Relaxed structures from a DFT study of gaseous B(allyl)Cl2; name: (allyl)dichloroborane

They can include metastable forms and fragments. An ion may have rearranged or come apart. Learned potentials proposed many of the starting structures.

The neutral form of B(allyl)Cl2 (1 B, 3 C, 2 Cl and 5 H atoms, singlet), relaxed in ωB97X-D3(BJ):
11
pbc="F F F"
B -1.741 0.245 -0.207
C -0.297 -0.14 -0.673
C 0.689 -0.467 0.41
C 1.827 0.184 0.607
H -0.439 -1.015 -1.328
H 0.085 0.648 -1.329
H 0.425 -1.29 1.07
H 2.122 1.016 -0.026
H 2.504 -0.091 1.408
Cl -2.32 -0.071 1.412
Cl -2.854 0.979 -1.346

The cation of B(allyl)Cl2 (1 B, 3 C, 2 Cl and 5 H atoms, charge +1, doublet), relaxed in ωB97X-D3(BJ):
11
pbc="F F F"
B 1.325 -0.515 -0.722
C 0.106 -0.891 0.397
C -0.884 0.044 -0.028
C -1.031 1.306 0.551
H -0.119 -1.934 0.17
H 0.531 -0.716 1.383
H -1.519 -0.218 -0.872
H -1.856 1.953 0.273
H -0.327 1.658 1.299
Cl 2.573 0.511 -0.17
Cl 1.202 -1.199 -2.28

The anion of B(allyl)Cl2 (1 B, 3 C, 2 Cl and 5 H atoms, charge -1, doublet), relaxed in ωB97X-D3(BJ):
11
pbc="F F F"
B -0.841 -0.237 0.143
C 0.482 -0.972 -0.487
C 1.078 0.409 -0.361
C 0.131 0.972 0.672
H 0.903 -1.688 0.231
H 0.461 -1.422 -1.483
H 1.357 0.985 -1.242
H 0.458 0.781 1.703
H -0.161 2.02 0.569
Cl -1.826 -1.199 1.458
Cl -2.041 0.35 -1.204

The neutral form of B(allyl)Cl (1 B, 3 C, 1 Cl and 5 H atoms, doublet), relaxed in ωB97X-D3(BJ):
10
pbc="F F F"
B 0.643 0.211 0.582
C -0.038 -1.183 0.259
C -0.342 -0.168 -0.782
C -0.54 1.085 -0.008
H -0.885 -1.423 0.91
H 0.544 -2.055 -0.025
H 0.071 -0.194 -1.783
H -0.361 2.033 -0.506
H -1.44 1.088 0.614
Cl 2.349 0.607 0.741

The cation of B(allyl)Cl (1 B, 3 C, 1 Cl and 5 H atoms, charge +1, singlet), relaxed in ωB97X-D3(BJ):
10
pbc="F F F"
B -0.487 0.089 0.813
C -1.046 -0.042 -0.615
C 0.397 0.342 -0.735
C 1.181 -0.32 0.172
H -1.781 0.653 -1.007
H -1.26 -1.079 -0.89
H 0.706 1.302 -1.142
H 2.173 0.006 0.46
H 0.89 -1.328 0.508
Cl -0.773 0.378 2.436

The anion of B(allyl)Cl (1 B, 3 C, 1 Cl and 5 H atoms, charge -1, singlet), relaxed in ωB97X-D3(BJ):
10
pbc="F F F"
B 0.688 0.205 0.448
C -0.046 -1.184 0.307
C -0.15 -0.128 -0.783
C -0.545 1.095 0.029
H -0.954 -1.457 0.87
H 0.556 -2.061 0.052
H -0.135 -0.256 -1.858
H -0.346 2.058 -0.451
H -1.512 1.091 0.559
Cl 2.446 0.636 0.825
